Relaxed surfaces of In2MgSnN4 (Pmn21)

Miller indices refer to the conventional cell with roughly a = 7.0 Å, b = 6.0 Å, c = 5.6 Å. A slab's termination, or an adsorbate's site, needn't be the most stable one. Unless it was free, the lattice is the bulk crystal's, which may come from another functional.

A (010) slab (8 In, 4 Mg, 16 N and 4 Sn atoms), relaxed in r2SCAN:
32
Lattice="5.6059 0 0 0 6.9865 0 0 0 24.3496" pbc="T T F"
N 3.429 1.753 7.225
N 3.429 5.234 7.225
In 5.459 1.75 7.432
In 5.459 5.237 7.432
Sn 2.841 0 8.063
Mg 2.818 3.493 8.095
N 0.767 0 8.18
N 0.746 3.493 8.247
N 3.528 0 10.074
N 3.546 3.493 10.139
Mg 0.016 0 10.205
Sn 0.004 3.493 10.225
In 2.833 1.729 11.121
N 0.653 1.761 11.135
N 0.653 5.226 11.135
In 2.833 5.257 11.121
N 3.456 1.733 13.214
In 0.03 1.764 13.228
In 0.03 5.222 13.228
N 3.456 5.254 13.214
Sn 2.807 0 14.124
Mg 2.819 3.493 14.145
N 0.743 0 14.21
N 0.725 3.493 14.275
N 3.549 0 16.103
N 3.57 3.493 16.17
Mg 0.015 0 16.254
Sn 0.038 3.493 16.287
In 2.656 1.744 16.918
In 2.656 5.243 16.918
N 0.626 1.74 17.125
N 0.626 5.246 17.125

A (110) slab (12 In, 6 Mg, 24 N and 6 Sn atoms), relaxed in r2SCAN:
48
Lattice="5.6059 0 0 0 9.2249 0 0 0 27.2476" pbc="T T F"
N 0.751 2.031 7.164
Mg 2.723 1.849 7.325
N 3.452 9.221 7.591
In 5.501 0.225 7.712
N 0.649 5.23 8.342
In 2.71 5.198 8.54
Sn 0.036 3.294 8.583
N 3.552 3.274 8.589
Sn 2.808 8.557 9.396
N 0.74 8.564 9.465
In 0.009 6.593 9.842
N 3.452 6.635 9.88
N 0.626 2.6 10.503
In 2.804 2.575 10.563
N 3.521 0.581 10.91
Mg 0.016 0.639 10.971
Mg 2.812 5.935 11.782
N 0.718 5.973 11.8
In 0.014 3.949 12.067
N 3.436 3.952 12.111
In 2.81 9.2 12.849
N 0.635 9.161 12.851
Sn 0.002 7.231 13.268
N 3.535 7.216 13.252
N 0.732 3.297 13.995
Sn 2.805 3.282 13.98
In 0.007 1.313 14.398
N 3.438 1.352 14.396
N 0.633 6.56 15.137
In 2.816 6.564 15.181
N 3.521 4.54 15.448
Mg 0.009 4.578 15.466
Mg 2.819 0.649 16.276
N 0.718 0.706 16.338
In 0.002 7.938 16.685
N 3.429 7.913 16.745
N 0.649 3.877 17.367
In 2.812 3.92 17.405
N 3.542 1.949 17.782
Sn 0.005 1.956 17.852
In 5.513 5.314 18.707
N 0.749 7.239 18.658
Sn 2.839 7.219 18.664
N 3.452 5.283 18.905
In 2.698 1.062 19.536
N 0.649 1.292 19.657
Mg 5.526 8.664 19.923
N 3.554 8.482 20.083

A (230) slab (24 In, 12 Mg, 48 N and 12 Sn atoms), relaxed in r2SCAN:
96
Lattice="5.6059 0 0 0 24.1754 0 0 0 26.5058" pbc="T T F"
N 0.764 2.536 7.134
N 3.466 0.472 7.208
In 5.506 0.667 7.35
Mg 2.732 2.325 7.267
Sn 0.043 3.535 8.744
N 3.56 3.521 8.75
N 0.65 5.49 8.821
Sn 2.848 23.56 8.811
N 3.448 9.645 8.863
N 0.755 11.72 8.931
N 0.772 23.631 8.897
In 2.71 5.423 9.008
In 5.495 9.841 9.032
Mg 2.726 11.512 9.038
N 3.443 21.632 9.03
In 5.475 21.761 9.191
N 3.527 0.431 10.546
In 2.818 2.446 10.548
N 0.638 2.506 10.505
In 0.01 6.574 10.534
N 0.736 8.59 10.548
Sn 2.807 8.602 10.481
Mg 0.028 0.502 10.639
N 3.451 6.62 10.571
N 3.551 12.633 10.576
Sn 0.033 12.653 10.581
N 0.647 14.599 10.736
Mg 2.821 20.578 10.657
N 3.423 18.612 10.775
N 0.743 20.651 10.789
In 2.71 14.528 10.918
In 5.461 18.736 10.963
N 3.517 9.516 12.22
In 0.032 3.549 12.295
N 3.446 3.543 12.329
N 0.716 5.601 12.332
Mg 2.811 5.556 12.285
Mg 0.012 9.563 12.271
N 0.623 11.58 12.328
In 2.839 23.633 12.337
In 2.811 11.544 12.376
Sn 2.812 17.642 12.445
N 3.542 21.6 12.434
N 0.65 23.613 12.364
In 0.005 15.606 12.495
N 3.448 15.657 12.527
N 0.743 17.621 12.514
Sn 0.006 21.653 12.5
Sn 2.809 2.496 14.005
N 3.546 6.528 13.992
N 0.645 8.492 13.978
In 2.807 8.543 14.011
N 3.453 0.536 14.142
N 0.739 2.549 14.072
Sn 0.009 6.507 14.061
In 0.008 12.605 14.13
In 0.036 0.516 14.169
N 3.426 12.568 14.178
Mg 2.815 14.586 14.235
N 3.519 18.548 14.173
Mg 0.008 18.593 14.221
N 0.643 20.606 14.176
In 2.835 20.6 14.211
N 0.714 14.633 14.286
In 2.658 5.413 15.543
In 5.513 9.621 15.587
N 3.546 3.497 15.716
N 0.62 5.537 15.731
Mg 0.018 3.571 15.849
N 3.45 9.549 15.77
N 0.748 11.515 15.93
Sn 2.836 11.496 15.925
N 0.648 17.529 15.935
Mg 2.831 23.647 15.867
Sn 0.004 15.547 16.025
N 3.539 15.559 15.958
In 2.813 17.574 15.972
N 3.44 21.642 16.001
In 0.015 21.703 15.958
N 0.724 23.718 15.96
In 2.672 2.388 17.314
N 0.64 2.516 17.476
Mg 5.529 12.637 17.468
In 2.692 14.308 17.474
In 5.513 18.726 17.498
N 3.575 0.517 17.609
N 3.558 12.429 17.574
N 0.645 14.504 17.643
Sn 0.045 0.588 17.694
N 3.453 18.659 17.685
N 0.757 20.627 17.756
Sn 2.846 20.613 17.762
Mg 5.535 21.824 19.239
In 2.703 23.482 19.156
N 0.663 23.677 19.298
N 3.567 21.613 19.372

A (100) slab (8 In, 4 Mg, 16 N and 4 Sn atoms), relaxed in r2SCAN with the first 16 atoms held:
32
Lattice="5.6059 0 0 0 6.0238 0 0 0 26.5847" pbc="T T F"
N 0.628 1.96 10.7
In 2.804 1.993 10.675
In 0.001 4.031 10.688
N 3.431 4.063 10.663
N 3.526 0.977 12.428
Sn 5.6 1.001 12.428
Mg 2.809 5.032 12.428
N 0.711 5.089 12.428
N 0.628 1.96 14.157
In 2.804 1.993 14.181
In 0.001 4.031 14.169
N 3.431 4.063 14.193
N 3.514 0.935 15.921
Mg 0.006 0.992 15.921
N 0.723 5.047 15.921
Sn 2.797 5.022 15.921
N 0.629 1.919 7.154
N 3.461 4.047 7.234
In 2.657 2.1 7.344
In 5.53 3.838 7.347
N 3.529 0.93 8.915
Mg 0.009 0.978 8.879
Sn 2.803 5.028 8.918
N 0.733 5.056 8.92
N 0.657 1.967 17.694
In 2.825 1.998 17.71
In 0.013 4.012 17.71
N 3.444 4.059 17.651
Sn 5.497 0.788 19.2
Mg 2.737 5.147 19.269
N 3.54 0.962 19.422
N 0.755 5.038 19.438

A (120) slab (16 In, 8 Mg, 32 N and 8 Sn atoms), relaxed in r2SCAN:
64
Lattice="5.6059 0 0 0 15.2162 0 0 0 26.3024" pbc="T T F"
N 3.464 0.835 7.204
In 5.504 1.012 7.371
N 0.762 2.893 7.402
Mg 2.73 2.664 7.507
N 3.44 12.833 8.625
Sn 2.846 14.773 8.66
In 5.472 12.942 8.803
N 0.771 14.834 8.755
Sn 0.041 3.673 9.128
N 3.558 3.657 9.132
N 0.647 5.603 9.456
In 2.709 5.509 9.632
N 3.422 9.619 9.967
Mg 2.818 11.584 10.107
In 5.459 9.719 10.172
N 0.741 11.642 10.249
N 3.525 0.373 10.515
Mg 0.027 0.432 10.618
N 0.636 2.437 10.75
In 2.816 2.368 10.783
In 0.006 6.415 11.312
N 3.45 6.466 11.35
Sn 2.81 8.446 11.499
N 0.742 8.418 11.569
N 3.54 12.376 11.999
Sn 0.004 12.42 12.073
N 0.648 14.38 12.198
In 2.837 14.402 12.171
In 0.029 3.226 12.665
N 3.445 3.217 12.696
Mg 2.81 5.214 12.92
N 0.717 5.253 12.978
N 3.52 9.14 13.324
Mg 0.008 9.179 13.382
N 0.642 11.176 13.606
In 2.832 11.167 13.637
N 3.451 0.013 14.104
In 0.034 15.207 14.131
Sn 2.807 1.973 14.229
N 0.737 2.017 14.303
N 3.545 5.975 14.734
Sn 0.007 5.947 14.803
N 0.647 7.927 14.952
In 2.809 7.978 14.991
In 0.014 12.025 15.519
N 3.439 11.957 15.552
Mg 2.83 13.961 15.684
N 0.722 14.021 15.787
N 3.544 2.751 16.053
In 2.656 4.674 16.131
Mg 0.015 2.809 16.196
N 0.619 4.774 16.336
In 5.512 8.884 16.671
N 3.45 8.79 16.846
N 0.755 10.736 17.17
Sn 2.844 10.72 17.174
In 2.669 1.451 17.5
N 3.574 14.775 17.548
Sn 0.043 14.836 17.642
N 0.637 1.56 17.678
Mg 5.533 11.729 18.796
N 3.565 11.5 18.901
In 2.701 13.381 18.931
N 0.661 13.558 19.099

A (210) slab (16 In, 8 Mg, 32 N and 8 Sn atoms), relaxed in r2SCAN:
64
Lattice="5.6059 0 0 0 13.9269 0 0 0 24.4923" pbc="T T F"
N 0.77 0.94 7.244
N 0.697 7.867 7.25
N 0.633 11.28 7.22
N 0.631 4.297 7.273
Mg 2.733 0.869 7.446
In 2.644 11.327 7.419
In 2.678 4.328 7.465
Sn 2.634 7.859 7.493
Mg 0.014 9.6 8.117
In 0.055 13.086 8.101
Sn 0.043 2.546 8.175
N 3.564 2.584 8.2
In 0.013 6.102 8.171
N 3.463 6.14 8.229
N 3.553 9.526 8.176
N 3.489 13.09 8.274
N 0.634 2.582 10.211
N 0.637 9.521 10.214
N 0.744 13.099 10.244
In 2.799 2.578 10.278
Mg 2.804 6.098 10.308
N 0.714 6.153 10.258
In 2.801 9.584 10.28
Sn 2.804 13.07 10.258
N 3.542 0.81 11.222
Mg 0.031 0.851 11.219
In 0.013 4.361 11.221
Sn 0.007 7.831 11.219
N 3.535 7.807 11.221
In 0.031 11.342 11.209
N 3.461 11.369 11.247
N 3.439 4.377 11.284
N 0.658 0.805 13.245
N 0.636 7.797 13.208
In 2.834 0.832 13.283
Sn 2.809 4.344 13.273
N 0.732 4.368 13.272
In 2.816 7.813 13.271
Mg 2.834 11.323 13.273
N 0.739 11.365 13.27
In 5.604 2.59 14.212
N 3.517 6.022 14.235
Mg 0.001 6.076 14.185
In 5.602 9.597 14.215
Sn 0.001 13.032 14.234
N 3.547 13.002 14.249
N 3.44 2.654 14.279
N 3.437 9.593 14.282
N 0.686 13.011 16.218
N 0.75 2.648 16.316
N 0.66 6.034 16.263
In 2.816 6.073 16.321
N 0.761 9.591 16.292
Sn 2.846 9.628 16.317
Mg 2.817 2.574 16.375
In 2.858 13.016 16.391
Sn 5.437 4.315 16.999
In 5.481 7.846 17.027
Mg 5.536 11.306 17.046
In 5.447 0.848 17.073
N 3.5 4.308 17.242
N 3.434 7.878 17.219
N 3.572 11.235 17.249
N 3.436 0.895 17.272
